Relaxed surfaces of HgAs2O6 (P-31m)

Miller indices refer to the conventional cell with roughly a = 4.8 Å, c = 5.0 Å. A slab's termination, or an adsorbate's site, needn't be the most stable one. Unless it was free, the lattice is the bulk crystal's, which may come from another functional.

A (11-20) slab (10 As, 5 Hg and 30 O atoms), relaxed in r2SCAN+rVV10:
45
Lattice="4.9947 0 0 0 8.4211 0 0 0 25.7072" pbc="T T F"
O 2.202 1.982 6.643
O 2.202 6.439 6.643
Hg 2.338 0 6.865
O 1.36 4.211 7.504
As 2.383 2.864 8.096
As 2.383 5.557 8.096
O 3.57 4.211 8.357
O 3.471 1.655 8.901
O 3.471 6.766 8.901
O 1.386 2.604 9.533
O 1.386 5.817 9.533
O 1.508 0 9.797
As 2.506 1.372 10.418
As 2.506 7.049 10.418
Hg 4.942 4.211 10.464
O 3.552 0 11.019
O 3.507 2.625 11.331
O 3.507 5.796 11.331
O 1.484 1.59 11.935
O 1.484 6.831 11.935
O 1.469 4.211 12.276
Hg 0 0 12.854
As 2.497 2.804 12.854
As 2.497 5.617 12.854
O 3.525 4.211 13.431
O 3.511 1.59 13.772
O 3.511 6.831 13.772
O 1.488 2.625 14.377
O 1.488 5.796 14.377
O 1.442 0 14.688
Hg 0.053 4.211 15.243
As 2.488 1.372 15.289
As 2.488 7.049 15.289
O 3.487 0 15.91
O 3.609 2.604 16.174
O 3.609 5.817 16.174
O 1.523 1.655 16.806
O 1.523 6.766 16.806
O 1.425 4.211 17.351
As 2.611 2.864 17.611
As 2.611 5.557 17.611
O 3.634 4.211 18.203
Hg 2.657 0 18.842
O 2.793 1.982 19.064
O 2.793 6.439 19.064

A (10-12) slab (10 As, 5 Hg and 30 O atoms), relaxed in r2SCAN+rVV10:
45
Lattice="4.8619 0 0 0 9.7909 0 0 0 24.4931" pbc="T T F"
O 2.93 3.652 6.813
O 1.763 0.956 7.047
As 2.003 2.536 7.699
O 3.841 9.204 7.794
Hg 3.496 5.251 7.969
O 0.633 3.305 8.234
O 1.4 8.287 8.242
As 2.347 9.773 8.582
O 2.898 1.796 9.006
O 4.226 6.795 9.111
As 4.789 8.643 9.222
O 0.848 0.375 9.588
O 1.53 5.525 10.015
O 3.262 9.217 10.097
Hg 4.853 2.419 10.237
O 3.947 4.645 10.533
As 0.028 6.222 10.766
O 0.535 7.937 10.82
O 1.836 3.293 11.394
As 2.431 5.029 11.506
O 3.372 6.589 11.754
O 3.922 1.871 12.202
Hg 2.431 8.717 12.247
O 0.94 5.773 12.291
O 1.49 1.055 12.739
As 2.431 2.615 12.987
O 3.026 4.351 13.1
As 4.834 1.422 13.727
O 4.327 9.498 13.673
O 0.915 2.999 13.96
Hg 0.009 5.225 14.256
O 1.6 8.217 14.396
O 3.332 2.119 14.478
O 4.014 7.269 14.905
As 0.073 8.791 15.271
O 0.635 0.849 15.382
O 1.963 5.848 15.487
As 2.515 7.662 15.912
O 4.229 4.339 16.259
O 3.462 9.148 16.251
Hg 1.366 2.393 16.524
O 1.021 8.231 16.699
As 2.859 5.108 16.794
O 3.099 6.688 17.446
O 1.932 3.992 17.681

A (10-10) slab (12 As, 6 Hg and 36 O atoms), relaxed in r2SCAN+rVV10:
54
Lattice="6.9703 0 0 0.1878 6.9678 0 0 0 26.7716" pbc="T T F"
Hg 5.268 1.733 6.877
O 6.472 3.355 6.938
O 4.067 0.11 6.95
As 3.561 0.004 8.606
As 6.975 3.469 8.593
O 0.395 1.695 8.668
O 3.171 1.777 8.67
O 3.98 5.197 8.721
O 6.738 5.245 8.708
O 1.504 3.571 9.574
O 2.25 6.876 9.592
O 4.933 0.09 9.728
O 5.606 3.38 9.716
As 1.781 1.74 9.81
As 5.366 5.219 9.879
O 0.638 1.469 11.249
O 2.911 2.035 11.243
Hg 1.893 5.21 11.247
O 4.231 4.95 11.303
O 6.523 5.471 11.3
Hg 5.258 1.754 11.383
As 1.774 1.745 12.648
As 5.382 5.221 12.701
O 2.297 6.917 12.843
O 4.874 0.046 12.884
O 5.679 3.429 12.926
O 1.464 3.541 12.877
O 3.175 1.797 13.845
O 0.419 1.685 13.895
O 3.98 5.18 13.888
O 6.745 5.277 13.929
As 3.472 0.004 14.071
As 0.109 3.481 14.124
Hg 3.595 3.472 15.389
Hg 6.96 0.016 15.525
O 4.623 0.276 15.468
O 5.943 3.191 15.528
O 1.246 3.757 15.522
O 2.519 6.723 15.471
As 3.488 0.006 16.892
As 0.103 3.486 16.961
O 3.921 5.136 17.044
O 3.248 1.846 17.056
O 0.38 1.655 17.198
O 6.791 5.317 17.18
O 4.873 0.029 18.05
O 5.683 3.449 18.101
O 1.488 3.531 18.103
O 2.304 6.949 18.064
As 1.879 1.757 18.178
As 5.293 5.222 18.166
O 2.382 1.871 19.833
O 4.787 5.115 19.821
Hg 3.586 3.493 19.895

A (10-11) slab (8 As, 4 Hg and 24 O atoms), relaxed in r2SCAN+rVV10:
36
Lattice="4.8619 0 0 2.431 6.5327 0 0 0 25.8957" pbc="T T F"
O 3.927 0.216 7.111
O 2.868 2.661 7.103
O 3.984 6.086 7.735
As 2.53 1.156 7.805
Hg 4.657 3.761 8.021
O 0.908 1.702 8.459
As 4.884 0.08 8.607
O 1.84 4.905 8.988
O 3.392 0.999 9.331
O 3.935 3.854 10.261
O 3.076 6.427 10.32
As 2.427 4.773 10.732
O 1.508 3.219 11.047
Hg 2.386 1.05 11.449
O 5.79 5.446 11.552
As 4.866 3.886 11.846
O 4.281 2.212 12.306
O 3.356 4.808 12.334
O 1.506 1.221 13.562
O 5.443 3.817 13.589
As 4.858 2.143 14.05
O 3.934 0.583 14.343
Hg 2.476 4.979 14.447
O 3.354 2.81 14.849
As 2.435 1.256 15.163
O 0.927 2.175 15.634
O 4.217 6.135 15.575
O 6.331 5.03 16.565
O 3.022 1.124 16.907
As 4.84 5.949 17.289
O 3.954 4.327 17.436
Hg 5.067 2.268 17.874
As 2.331 4.873 18.091
O 3.309 6.476 18.161
O 1.994 3.368 18.793
O 5.796 5.813 18.785
